Relaxed surfaces of CrTi11Al6N6 (P31m)

Miller indices refer to the conventional cell with roughly a = 5.2 Å, c = 13.6 Å. A slab's termination, or an adsorbate's site, needn't be the most stable one. Unless it was free, the lattice is the bulk crystal's, which may come from another functional.

A (0001) slab (12 Al, 2 Cr, 12 N and 22 Ti atoms), relaxed in r2SCAN with the first 18 atoms held:
48
Lattice="5.1416 0 0 0 8.9031 0 0 0 26.0994" pbc="T T F"
N 1.717 0 10.762
N 4.282 1.487 10.762
N 1.711 2.964 10.762
N 4.288 4.452 10.762
N 1.711 5.939 10.762
N 4.282 7.416 10.762
Ti 3.425 0 11.931
Ti 0.859 1.487 11.93
Ti 3.43 2.965 11.93
Ti 0.854 4.452 11.931
Ti 3.43 5.938 11.93
Ti 0.859 7.416 11.93
Al 5.14 0 14.168
Al 2.571 1.484 14.176
Al 0 2.968 14.176
Al 2.569 4.452 14.168
Al 0 5.935 14.176
Al 2.571 7.419 14.176
Al 3.428 0 7.355
Al 0.854 1.482 7.355
Al 3.425 2.969 7.355
Al 0.857 4.452 7.355
Al 3.425 5.934 7.355
Al 0.854 7.421 7.355
Ti 5.14 0 9.582
Ti 2.569 1.484 9.577
Ti 5.14 2.968 9.577
Ti 2.569 4.452 9.582
Ti 5.14 5.935 9.577
Ti 2.569 7.419 9.577
Ti 3.453 0 16.419
Ti 0.839 1.464 16.416
Ti 3.41 2.988 16.416
Ti 0.882 4.452 16.419
Ti 3.41 5.915 16.416
Ti 0.839 7.439 16.416
N 1.739 0 17.584
N 4.268 1.506 17.592
N 1.697 2.945 17.592
N 4.31 4.452 17.584
N 1.697 5.958 17.592
N 4.268 7.397 17.592
Ti 2.569 1.469 18.703
Ti 5.14 2.982 18.703
Ti 5.14 5.921 18.703
Ti 2.569 7.434 18.703
Cr 5.125 0 18.764
Cr 2.554 4.452 18.764

A (0001) slab (12 Al, 2 Cr, 12 N and 22 Ti atoms), relaxed in r2SCAN with the first 18 atoms held:
48
Lattice="5.1416 0 0 0 8.9031 0 0 0 26.0392" pbc="T T F"
N 1.712 0 10.766
N 4.284 1.486 10.763
N 1.713 2.965 10.763
N 4.283 4.452 10.766
N 1.713 5.938 10.763
N 4.284 7.417 10.763
Cr 5.138 0 11.931
Ti 2.571 1.487 11.892
Ti 0.001 2.964 11.892
Cr 2.567 4.452 11.931
Ti 0.001 5.939 11.892
Ti 2.571 7.416 11.892
Al 3.472 0 14.108
Al 0.831 1.441 14.11
Al 3.402 3.01 14.11
Al 0.901 4.452 14.108
Al 3.402 5.893 14.11
Al 0.831 7.462 14.11
Al 0 0 7.353
Al 2.567 1.484 7.37
Al 5.138 2.967 7.37
Al 2.571 4.452 7.353
Al 5.138 5.936 7.37
Al 2.567 7.419 7.37
Ti 3.447 0 9.574
Ti 0.844 1.466 9.575
Ti 3.415 2.986 9.575
Ti 0.876 4.452 9.574
Ti 3.415 5.918 9.575
Ti 0.844 7.437 9.575
Ti 2.573 1.481 16.347
Ti 0.003 2.97 16.347
Ti 0.003 5.933 16.347
Ti 2.573 7.422 16.347
Ti 5.139 0 16.371
Ti 2.568 4.452 16.371
N 1.719 0 17.526
N 4.281 1.493 17.522
N 1.711 2.959 17.522
N 4.289 4.452 17.526
N 1.711 5.944 17.522
N 4.281 7.41 17.522
Ti 3.435 0 18.673
Ti 0.846 1.474 18.661
Ti 3.417 2.978 18.661
Ti 0.864 4.452 18.673
Ti 3.417 5.925 18.661
Ti 0.846 7.429 18.661

A (2-1-11) slab (36 Al, 6 Cr, 36 N and 66 Ti atoms, net moment 3.4 μB), relaxed in r2SCAN with the first 75 atoms held:
144
Lattice="8.9031 0 0 -4.4515 13.8178 0 0 0 30.7495" pbc="T T F"
Ti -1.487 6.691 11.58
Ti 1.487 6.691 11.58
Ti 4.452 6.692 11.576
Ti -2.964 13.512 11.999
Ti 2.964 13.512 11.999
Cr 0 13.551 12.002
N 0 5.383 12.206
N 2.964 5.384 12.2
N 5.939 5.384 12.2
Ti -1.47 11.091 12.402
Ti 1.47 11.091 12.402
Ti 4.452 11.087 12.432
Ti 1.483 4.063 12.823
Ti 4.452 4.093 12.829
Ti 7.42 4.063 12.823
Al 3.01 1.719 13.228
Al 5.893 1.719 13.228
Al 0 1.704 13.296
N -2.965 12.084 13.471
N 0 12.087 13.471
N 2.965 12.084 13.471
Al -1.484 8.579 13.68
Al 1.484 8.579 13.68
Al 4.452 8.571 13.677
Ti 0 6.214 14.102
Ti 2.965 6.212 14.106
Ti 5.938 6.212 14.106
Ti -1.487 13.033 14.525
Ti 1.487 13.033 14.525
Cr 4.452 13.073 14.528
N -1.487 4.905 14.726
N 1.487 4.905 14.726
N 4.452 4.905 14.732
Ti -2.982 10.613 14.928
Ti 2.982 10.613 14.928
Ti 0 10.609 14.958
Ti 2.968 3.584 15.349
Ti 5.935 3.584 15.349
Ti 0 3.614 15.354
Al 1.441 1.24 15.754
Al 4.452 1.225 15.822
Al 7.462 1.24 15.754
N -1.486 11.605 15.997
N 1.486 11.605 15.997
N 4.452 11.609 15.997
Al 0 8.093 16.203
Al 2.968 8.1 16.206
Al 5.935 8.1 16.206
Ti -1.487 5.734 16.632
Ti 1.487 5.734 16.632
Ti 4.452 5.735 16.627
Ti -2.964 12.555 17.051
Cr 0 12.594 17.053
Ti 2.964 12.555 17.051
N 0 4.426 17.258
N 2.964 4.427 17.252
N 5.939 4.427 17.252
Ti -1.47 10.134 17.454
Ti 1.47 10.134 17.454
Ti 4.452 10.13 17.484
Ti 1.483 3.105 17.874
Ti 4.452 3.136 17.88
Ti 7.42 3.105 17.874
Al 0 0.747 18.348
Al 3.01 0.762 18.279
Al 5.893 0.762 18.279
N -2.965 11.127 18.523
N 0 11.13 18.523
N 2.965 11.127 18.523
Al -1.484 7.622 18.732
Al 1.484 7.622 18.732
Al 4.452 7.614 18.729
Ti 0 5.257 19.153
Ti 2.965 5.255 19.158
Ti 5.938 5.255 19.158
Ti -1.478 12.059 7.503
Ti 1.478 12.059 7.503
Ti 4.452 12.101 7.521
N -2.947 13.113 8.359
N 0 13.117 8.369
N 2.947 13.113 8.359
Al -1.492 9.456 8.709
Al 1.492 9.456 8.709
Al 4.452 9.456 8.693
Ti 0 7.143 9.169
Ti 2.97 7.135 9.17
Ti 5.933 7.135 9.17
Ti 2.961 0.142 9.482
Ti 5.942 0.142 9.482
Cr 0 0.197 9.469
N -1.487 5.815 9.576
N 1.487 5.815 9.576
N 4.452 5.807 9.575
Ti -2.987 11.565 9.878
Ti 0 11.56 9.891
Ti 2.987 11.565 9.878
Ti 0 4.617 10.299
Ti 2.966 4.595 10.298
Ti 5.937 4.595 10.298
Al 1.452 2.206 10.72
Al 7.451 2.206 10.72
Al 4.452 2.196 10.759
N -1.482 12.573 10.947
N 1.482 12.573 10.947
N 4.452 12.543 10.972
Al 0 9.055 11.179
Al 2.972 9.059 11.18
Al 5.931 9.059 11.18
Ti -1.49 12.131 19.538
Ti 1.49 12.131 19.538
Cr 4.452 12.126 19.551
N 1.486 3.965 19.774
N 4.452 3.966 19.782
N 7.417 3.965 19.774
Ti -2.976 9.717 20.049
Ti 2.976 9.717 20.049
Ti 0 9.723 20.111
Ti 2.966 2.639 20.397
Ti 5.937 2.639 20.397
Ti 0 2.658 20.396
Al 1.434 0.316 20.735
Al 7.469 0.316 20.735
Al 4.452 0.328 20.768
N -1.502 10.688 21.086
N 1.502 10.688 21.086
N 4.452 10.679 21.11
Al 0 7.101 21.173
Al 2.963 7.108 21.164
Al 5.94 7.108 21.164
Ti -1.486 4.743 21.679
Ti 1.486 4.743 21.679
Ti 4.452 4.746 21.675
Ti -2.961 11.704 21.983
Ti 2.961 11.704 21.983
Cr 0 11.753 21.95
N 0 3.543 22.402
N 2.963 3.544 22.405
N 5.94 3.544 22.405
Ti 1.476 2.208 22.792
Ti 4.452 2.242 22.809
Ti 7.427 2.208 22.792
Al -1.454 13.71 23.151
Al 1.454 13.71 23.151
Al 4.452 13.709 23.242

A (11-21) slab (36 Al, 6 Cr, 36 N and 66 Ti atoms, net moment 3.5 μB), relaxed in r2SCAN with the first 75 atoms held:
144
Lattice="8.9031 0 0 -4.4515 13.8173 0 0 0 30.7089" pbc="T T F"
Cr 4.452 1.646 11.548
Ti 1.487 1.608 11.56
Ti 7.416 1.608 11.56
Al 3.01 3.942 11.963
Al 5.893 3.942 11.963
Al 0 3.953 12.032
N -1.487 7.456 12.192
N 1.487 7.456 12.192
N 4.452 7.458 12.198
Al -2.968 10.971 12.402
Al 0 10.962 12.402
Al 2.968 10.971 12.402
Ti -1.47 13.32 12.819
Ti 1.47 13.32 12.819
Ti 4.452 13.328 12.849
Ti 0 6.484 13.249
Ti 2.968 6.454 13.255
Ti 5.935 6.454 13.255
N 1.486 0.817 13.452
N 4.452 0.821 13.451
N 7.417 0.817 13.452
Ti -1.487 8.924 13.664
Ti 1.487 8.924 13.664
Ti 4.452 8.924 13.659
Cr 0 2.124 14.074
Ti 2.964 2.086 14.086
Ti 5.939 2.086 14.086
Al 1.441 4.42 14.489
Al 7.462 4.42 14.489
Al 4.452 4.431 14.558
N 0 7.936 14.724
N 2.964 7.934 14.718
N 5.939 7.934 14.718
Al -1.484 11.449 14.928
Al 1.484 11.449 14.928
Al 4.452 11.441 14.928
Ti -2.982 13.798 15.345
Ti 2.982 13.798 15.345
Ti 0 13.806 15.375
Ti -1.483 6.932 15.781
Ti 1.483 6.932 15.781
Ti 4.452 6.962 15.775
N 0 1.299 15.977
N 2.965 1.296 15.978
N 5.938 1.296 15.978
Ti -2.965 9.402 16.19
Ti 0 9.402 16.185
Ti 2.965 9.402 16.19
Ti 1.487 2.564 16.612
Cr 4.452 2.602 16.6
Ti 7.416 2.564 16.612
Al 3.01 4.899 17.015
Al 5.893 4.899 17.015
Al 0 4.91 17.084
N -1.487 8.412 17.244
N 1.487 8.412 17.244
N 4.452 8.414 17.25
Al -2.968 11.927 17.454
Al 0 11.919 17.454
Al 2.968 11.927 17.454
Ti 0 0.466 17.901
Ti 2.982 0.459 17.871
Ti 5.921 0.459 17.871
Ti 0 7.44 18.301
Ti 2.968 7.41 18.307
Ti 5.935 7.41 18.307
N 1.486 1.774 18.504
N 4.452 1.777 18.503
N 7.417 1.774 18.504
Ti -1.487 9.88 18.716
Ti 1.487 9.88 18.716
Ti 4.452 9.88 18.711
Ti 2.964 3.043 19.138
Ti 5.939 3.043 19.138
Cr 0 3.08 19.126
Al -2.977 10.093 7.524
Al 0 10.084 7.519
Al 2.977 10.093 7.524
Ti -1.482 12.425 7.895
Ti 1.482 12.425 7.895
Ti 4.452 12.472 7.886
N -2.952 13.738 8.315
N 0 13.748 8.317
N 2.952 13.738 8.315
Ti -1.484 8.046 8.716
Ti 1.484 8.046 8.716
Ti 4.452 8.039 8.716
Ti 2.959 1.109 9.048
Ti 5.944 1.109 9.048
Cr 0 1.121 9.055
Al 1.403 3.435 9.532
Al 7.5 3.435 9.532
Al 4.452 3.45 9.572
N 0 7.001 9.592
N 2.964 6.993 9.587
N 5.939 6.993 9.587
Al -1.483 10.527 9.943
Al 1.483 10.527 9.943
Al 4.452 10.521 9.935
Ti -2.986 12.844 10.301
Ti 2.986 12.844 10.301
Ti 0 12.854 10.317
Ti -1.484 6.046 10.653
Ti 1.484 6.046 10.653
Ti 4.452 6.067 10.662
N 2.966 0.356 10.927
N 5.937 0.356 10.927
N 0 0.329 10.962
Ti 0 8.482 11.143
Ti 2.967 8.483 11.147
Ti 5.936 8.483 11.147
Al -1.442 5.379 19.524
Al 1.442 5.379 19.524
Al 4.452 5.386 19.55
N 0 8.891 19.78
N 2.965 8.892 19.77
N 5.938 8.892 19.77
Al -1.485 12.396 19.968
Al 1.485 12.396 19.968
Al 4.452 12.389 19.969
Ti 1.475 0.972 20.39
Ti 4.452 0.992 20.433
Ti 7.428 0.972 20.39
Ti -1.485 7.876 20.836
Ti 1.485 7.876 20.836
Ti 4.452 7.896 20.827
N 0 2.201 21.113
N 2.946 2.187 21.106
N 5.957 2.187 21.106
Ti 0 10.307 21.244
Ti -2.968 10.31 21.252
Ti 2.968 10.31 21.252
Ti 1.49 3.493 21.541
Cr 4.452 3.515 21.521
Ti 7.413 3.493 21.541
Al 3.012 5.768 21.974
Al 5.891 5.768 21.974
Al 0 5.802 22.101
N -1.486 9.431 22.365
N 1.486 9.431 22.365
N 4.452 9.433 22.372
Ti 0 8.405 23.234
Ti 2.97 8.36 23.206
Ti 5.933 8.36 23.206

A (2-1-13) slab (36 Al, 6 Cr, 36 N and 66 Ti atoms, net moment 3.2 μB), relaxed in r2SCAN with the first 51 atoms held:
144
Lattice="8.9031 0 0 -4.4515 15.6146 0 0 0 28.1101" pbc="T T F"
N -2.965 10.976 11.819
N 0 10.979 11.82
N 2.965 10.976 11.819
Ti 0 9.1 12.749
Ti 2.982 9.113 12.721
Ti 5.921 9.113 12.721
Al -1.441 14.322 12.706
Al 1.441 14.322 12.706
Ti 1.487 3.945 12.755
Ti 4.452 3.948 12.752
Ti 7.416 3.945 12.755
Al 4.452 14.286 12.766
N 0 2.505 12.925
N 2.964 2.508 12.919
N 5.939 2.508 12.919
Ti 1.483 1.056 13.081
Ti 4.452 1.083 13.096
Ti 7.42 1.056 13.081
Al 0 6.316 13.113
Al 2.968 6.322 13.118
Al 5.935 6.322 13.118
Ti -1.487 11.534 13.123
Ti 1.487 11.534 13.123
Cr 4.452 11.57 13.139
N -1.486 9.706 14.054
N 1.486 9.706 14.054
N 4.452 9.709 14.056
Al -3.01 13.052 14.941
Al 3.01 13.052 14.941
Ti 0 2.678 14.987
Ti 2.965 2.675 14.991
Ti 5.938 2.675 14.991
Ti -1.47 7.843 14.957
Ti 1.47 7.843 14.957
Ti 4.452 7.83 14.984
Al 0 13.016 15.001
N 1.487 1.238 15.155
N 4.452 1.235 15.16
N 7.416 1.238 15.155
Al 4.452 5.046 15.348
Ti -1.483 15.401 15.316
Ti 1.483 15.401 15.316
Ti 4.452 15.428 15.331
Al 1.484 5.052 15.353
Al 7.419 5.052 15.353
Cr 0 10.3 15.374
Ti 2.964 10.264 15.359
Ti 5.939 10.264 15.359
N 0 8.439 16.291
N 2.965 8.436 16.29
N 5.938 8.436 16.29
N 0 13.406 7.492
Al 0 1.181 8.31
Al 2.989 1.267 8.341
Al 5.914 1.267 8.341
N 0 5.024 8.339
N 2.964 5.029 8.343
N 5.939 5.029 8.343
Ti -3.047 11.617 8.298
Ti 3.047 11.617 8.298
Ti 0 11.684 8.289
Ti -1.481 6.413 8.384
Ti 1.481 6.413 8.384
Ti 4.452 6.417 8.383
Ti -1.469 14.038 8.526
Ti 1.469 14.038 8.526
Ti 1.483 3.646 8.633
Ti 7.42 3.646 8.633
Ti 4.452 3.663 8.641
Al 0 8.763 8.681
Al 2.973 8.753 8.721
Al 5.93 8.753 8.721
Cr 4.452 14.065 8.692
N -1.484 12.244 9.534
N 1.484 12.244 9.534
N 4.452 12.211 9.584
Ti 0 5.221 10.521
Ti 2.964 5.224 10.523
Ti 5.939 5.224 10.523
Ti 4.452 10.339 10.527
Ti -1.469 10.375 10.481
Ti 1.469 10.375 10.481
Al -2.982 15.595 10.451
Al 0 15.559 10.459
Al 2.982 15.595 10.451
N 1.484 3.772 10.685
N 4.452 3.777 10.686
N 7.419 3.772 10.685
Ti 0 2.346 10.873
Ti 2.968 2.349 10.88
Ti 5.935 2.349 10.88
Al -1.481 7.591 10.908
Al 1.481 7.591 10.908
Al 4.452 7.576 10.912
Ti -2.959 12.796 10.863
Cr 0 12.85 10.875
Ti 2.959 12.796 10.863
Al -1.428 11.789 17.149
Al 1.428 11.789 17.149
Ti 1.486 1.404 17.2
Ti 4.452 1.397 17.193
Ti 7.417 1.404 17.2
Ti 0 6.564 17.247
Ti 3.008 6.572 17.211
Ti 5.895 6.572 17.211
Al 4.452 11.77 17.194
N -1.489 15.593 17.389
N 1.489 15.593 17.389
N 4.452 15.589 17.396
Ti -2.966 14.129 17.546
Ti 2.966 14.129 17.546
Al 0 3.791 17.616
Al 2.979 3.797 17.642
Al 5.924 3.797 17.642
Ti -1.489 9.015 17.578
Ti 1.489 9.015 17.578
Cr 4.452 9.05 17.613
Ti 0 14.152 17.553
N -1.514 7.153 18.533
N 1.514 7.153 18.533
N 4.452 7.183 18.588
Al -3.003 10.648 19.315
Al 3.003 10.648 19.315
Ti 0 0.094 19.435
Ti 2.963 0.098 19.44
Ti 5.94 0.098 19.44
Al 0 10.582 19.471
Ti -1.511 5.354 19.552
Ti 1.511 5.354 19.552
Al 1.468 2.513 19.737
Al 4.452 2.505 19.729
Al 7.436 2.513 19.737
Ti 4.452 5.362 19.723
Cr 0 7.857 19.73
Ti -1.472 12.949 19.679
Ti 1.472 12.949 19.679
Ti 4.452 12.972 19.709
N -2.96 14.34 19.736
N 0 14.343 19.728
N 2.96 14.34 19.736
Ti 2.917 7.74 19.815
Ti 5.986 7.74 19.815
N 2.897 6.049 20.641
N 6.006 6.049 20.641

A (11-23) slab (36 Al, 6 Cr, 36 N and 66 Ti atoms, net moment 0.4 μB), relaxed in r2SCAN with the first 48 atoms held:
144
Lattice="8.9031 0 0 -4.4515 15.6134 0 0 0 27.2044" pbc="T T F"
Ti 1.47 1.956 11.839
Ti 7.433 1.956 11.839
Al 3.01 7.149 11.828
Al 5.893 7.149 11.828
Ti -1.487 12.413 11.825
Ti 1.487 12.413 11.825
Ti 4.452 12.411 11.821
Ti 4.452 1.972 11.865
Al 0 7.182 11.89
N 0 3.407 12.01
N 2.965 3.404 12.013
N 5.938 3.404 12.013
Ti 1.487 4.81 12.201
Cr 4.452 4.842 12.178
Ti 7.416 4.81 12.201
Ti 2.968 9.943 12.238
Ti 5.935 9.943 12.238
Ti 0 9.97 12.223
Al -1.484 15.211 12.204
Al 1.484 15.211 12.204
Al 4.452 15.203 12.207
N -2.964 11.817 13.143
N 0 11.821 13.148
N 2.964 11.817 13.143
Ti 0 3.242 14.1
Ti 2.982 3.225 14.075
Ti 5.921 3.225 14.075
Al -1.441 8.419 14.063
Al 1.441 8.419 14.063
Al 4.452 8.451 14.125
Ti -2.965 13.682 14.06
Ti 0 13.681 14.056
Ti 2.965 13.682 14.06
N 1.486 4.674 14.248
N 4.452 4.677 14.246
N 7.417 4.674 14.248
Al 1.484 0.867 14.44
Al 4.452 0.859 14.443
Al 7.419 0.867 14.44
Cr 0 6.111 14.413
Ti 2.964 6.079 14.437
Ti 5.939 6.079 14.437
Ti -1.483 11.213 14.473
Ti 1.483 11.213 14.473
Ti 4.452 11.24 14.458
N -1.487 13.087 15.379
N 1.487 13.087 15.379
N 4.452 13.09 15.384
N 0 0.867 7.445
N 2.951 0.855 7.448
N 5.952 0.855 7.448
Al 3.035 4.635 7.436
Al 5.868 4.635 7.436
Ti -1.49 9.842 7.371
Ti 1.49 9.842 7.371
Ti 4.452 9.837 7.365
Al 0 4.66 7.458
Ti -2.973 15.085 7.472
Ti 0 15.13 7.454
Ti 2.973 15.085 7.472
Cr 4.452 2.252 7.731
Ti 0 7.492 7.702
Ti 2.963 7.458 7.737
Ti 5.94 7.458 7.737
Ti 1.489 2.224 7.754
Ti 7.414 2.224 7.754
Al -1.467 12.742 7.789
Al 1.467 12.742 7.789
Al 4.452 12.732 7.789
N 0 9.282 8.652
N 2.959 9.282 8.65
N 5.944 9.282 8.65
Ti 0 0.689 9.624
Ti 2.988 0.679 9.609
Ti 5.915 0.679 9.609
Al -1.447 5.9 9.566
Al 1.447 5.9 9.566
Al 4.452 5.918 9.625
Ti -2.966 11.135 9.58
Ti 0 11.125 9.58
Ti 2.966 11.135 9.58
N 1.485 2.14 9.773
N 4.452 2.125 9.818
N 7.418 2.14 9.773
Ti 2.967 3.532 9.979
Ti 5.936 3.532 9.979
Cr 0 3.579 9.962
Ti -1.482 8.674 9.973
Ti 1.482 8.674 9.973
Ti 4.452 8.702 9.954
Al -2.967 13.934 9.996
Al 0 13.929 9.989
Al 2.967 13.934 9.996
N -1.489 10.544 10.914
N 1.489 10.544 10.914
N 4.452 10.544 10.919
Ti 1.467 4.508 16.285
Ti 4.452 4.521 16.307
Ti 7.436 4.508 16.285
Al 0 9.702 16.298
Al 3.01 9.684 16.279
Al 5.894 9.684 16.279
Ti -1.485 14.955 16.32
Ti 1.485 14.955 16.32
Ti 4.452 14.953 16.318
N 0 5.946 16.477
N 2.966 5.933 16.489
N 5.937 5.933 16.489
Ti -1.496 7.351 16.645
Ti 1.496 7.351 16.645
Cr 4.452 7.365 16.643
Al 0 2.123 16.738
Al 2.968 2.131 16.736
Al 5.935 2.131 16.736
Ti -2.97 12.466 16.707
Ti 0 12.485 16.694
Ti 2.97 12.466 16.707
N -2.968 14.374 17.644
N 0 14.377 17.644
N 2.968 14.374 17.644
Ti 0 5.841 18.545
Ti 2.977 5.802 18.525
Ti 5.927 5.802 18.525
Al -1.449 10.853 18.469
Al 1.449 10.853 18.469
Al 4.452 10.902 18.557
Ti 1.486 0.569 18.792
Ti 4.452 0.563 18.791
Ti 7.417 0.569 18.792
Al 1.483 3.428 18.837
Al 4.452 3.414 18.841
Al 7.42 3.428 18.837
N -1.502 7.183 18.799
N 1.502 7.183 18.799
N 4.452 7.193 18.812
Cr 0 8.573 18.755
Ti 2.96 8.553 18.794
Ti 5.943 8.553 18.794
Ti -1.482 13.79 18.883
Ti 1.482 13.79 18.883
Ti 4.452 13.803 18.881
N -1.483 15.452 19.755
N 1.483 15.452 19.755
N 4.452 15.468 19.753
